Relaxed surfaces of SnInGa14O24 (P1)

Miller indices refer to the conventional cell with roughly a = 15.3 Å, b = 7.8 Å, c = 8.5 Å, alpha = 72.2°, beta = 75.5°, gamma = 67.1°. A slab's termination, or an adsorbate's site, needn't be the most stable one. Unless it was free, the lattice is the bulk crystal's, which may come from another functional.

A (210) slab (56 Ga, 4 In, 96 O and 4 Sn atoms), relaxed in r2SCAN with the first 64 atoms held:
160
Lattice="8.536 0 0 -0.8559 17.0548 0 0 0 24.6954" pbc="T T F"
Ga 3.911 6.408 10.35
Ga 3.483 14.936 10.35
Ga 6.173 4.238 10.391
Ga 5.745 12.766 10.391
Ga 2.176 0.011 10.453
Ga -0.105 2.189 10.475
Ga 1.749 8.539 10.453
Ga -0.533 10.716 10.475
Ga 2.985 3.143 11.218
Ga 0.777 5.261 11.218
O 7.346 5.396 11.246
Sn 7.044 7.426 11.223
Ga 2.557 11.671 11.218
Ga 0.349 13.788 11.218
O 6.918 13.924 11.246
Sn 6.616 15.954 11.223
Ga 5.198 1.06 11.26
O 3.282 1.222 11.275
O 1.04 3.346 11.326
O 2.828 5.224 11.313
O 4.992 7.614 11.28
Ga 4.77 9.588 11.26
O 2.854 9.75 11.275
O 0.612 11.873 11.326
O 2.4 13.752 11.313
O 4.564 16.141 11.28
O 5.088 3.112 11.414
O 0.64 7.375 11.441
O 4.66 11.639 11.414
O 0.212 15.902 11.441
O 7.304 1.028 11.462
O 6.876 9.555 11.462
O 3.189 3.229 13.233
O 0.804 5.501 13.24
O 2.761 11.756 13.233
O 0.376 14.028 13.24
O 5.401 1.188 13.287
O 7.188 7.591 13.337
O 4.973 9.716 13.287
O 6.76 16.118 13.337
O 0.876 0.961 13.416
O 7.198 3.09 13.426
Ga 5.262 3.267 13.448
O 5.125 5.203 13.384
O 2.684 7.52 13.402
O 0.448 9.488 13.416
O 6.77 11.617 13.426
Ga 4.834 11.794 13.448
O 4.697 13.731 13.384
O 2.256 16.047 13.402
Ga 7.479 1.18 13.505
In 3.021 5.432 13.486
Ga 0.763 7.572 13.505
Ga 7.051 9.708 13.505
In 2.593 13.959 13.486
Ga 0.335 16.099 13.505
Ga 2.053 2.123 14.231
Ga 8.296 4.318 14.244
Ga 1.625 10.65 14.231
Ga 7.868 12.845 14.244
Ga 4.29 0.073 14.313
Ga 3.862 8.601 14.313
Ga 6.117 6.407 14.359
Ga 5.689 14.934 14.359
O 7.406 1.294 7.221
O 0.901 7.48 7.213
O 6.978 9.821 7.221
O 0.473 16.007 7.213
O 3.159 0.879 7.275
O 0.705 3.212 7.28
O 5.3 3.384 7.341
O 7.037 5.204 7.317
O 3.106 5.475 7.33
O 4.832 7.305 7.323
O 2.731 9.406 7.275
O 0.277 11.74 7.28
O 4.872 11.911 7.341
O 6.609 13.731 7.317
O 2.679 14.003 7.33
O 4.404 15.832 7.323
In 1.015 1.084 7.404
In 0.587 9.611 7.404
Ga 7.27 3.245 7.533
Ga 5.068 5.338 7.543
Ga 2.862 7.439 7.509
Ga 6.842 11.772 7.533
Ga 4.64 13.865 7.543
Ga 2.434 15.966 7.509
Ga 6.358 0.049 8.133
Ga -0.292 6.37 8.125
Ga 5.93 8.576 8.133
Ga -0.72 14.898 8.125
Ga 4.191 2.141 8.201
Ga 1.924 4.303 8.191
Ga 3.763 10.668 8.201
Ga 1.496 12.831 8.191
O 7.13 7.517 9.148
O 6.702 16.044 9.148
O 3.029 3.196 9.221
O 2.601 11.723 9.221
O 5.312 1.095 9.275
O 0.81 5.369 9.252
O 4.884 9.622 9.275
O 0.383 13.896 9.252
O 7.297 3.174 9.436
O 5.084 5.353 9.445
O 2.786 7.466 9.407
O 6.869 11.702 9.436
O 4.656 13.88 9.445
O 2.358 15.993 9.407
O 0.96 1.031 9.531
O 0.532 9.559 9.531
O 0.959 3.27 15.236
O 4.954 7.48 15.231
O 0.531 11.797 15.236
O 4.526 16.007 15.231
O 3.188 1.139 15.258
O 7.269 5.396 15.284
O 2.76 9.667 15.258
O 6.841 13.923 15.284
O 5.154 3.219 15.39
O 0.69 7.459 15.418
O 4.726 11.746 15.39
O 0.262 15.986 15.418
O 7.415 1.087 15.454
O 6.987 9.614 15.454
O 2.91 5.327 15.619
O 2.482 13.854 15.619
Ga 6.264 2.17 16.475
Ga -0.419 8.523 16.489
Ga 5.836 10.698 16.475
Ga -0.847 17.05 16.489
Ga 4.12 4.266 16.561
Ga 1.799 6.477 16.579
Ga 3.692 12.793 16.561
Ga 1.371 15.004 16.579
Ga 4.972 7.499 17.146
Ga 4.544 16.026 17.146
Ga 3.224 1.052 17.157
Ga 7.166 5.422 17.182
Ga 2.796 9.58 17.157
Ga 6.738 13.949 17.182
O 5.19 0.911 17.332
O 6.918 7.384 17.346
O 4.762 9.438 17.332
O 6.49 15.911 17.346
O 1.26 1.049 17.358
O 7.258 3.46 17.361
O 5.215 5.547 17.366
O 3.018 7.64 17.38
O 0.832 9.576 17.358
O 6.83 11.987 17.361
O 4.787 14.075 17.366
O 2.59 16.167 17.38
O 3.143 2.971 17.458
Sn 0.923 3.23 17.514
O 0.552 5.439 17.476
O 2.715 11.498 17.458
Sn 0.495 11.758 17.514
O 0.124 13.967 17.476
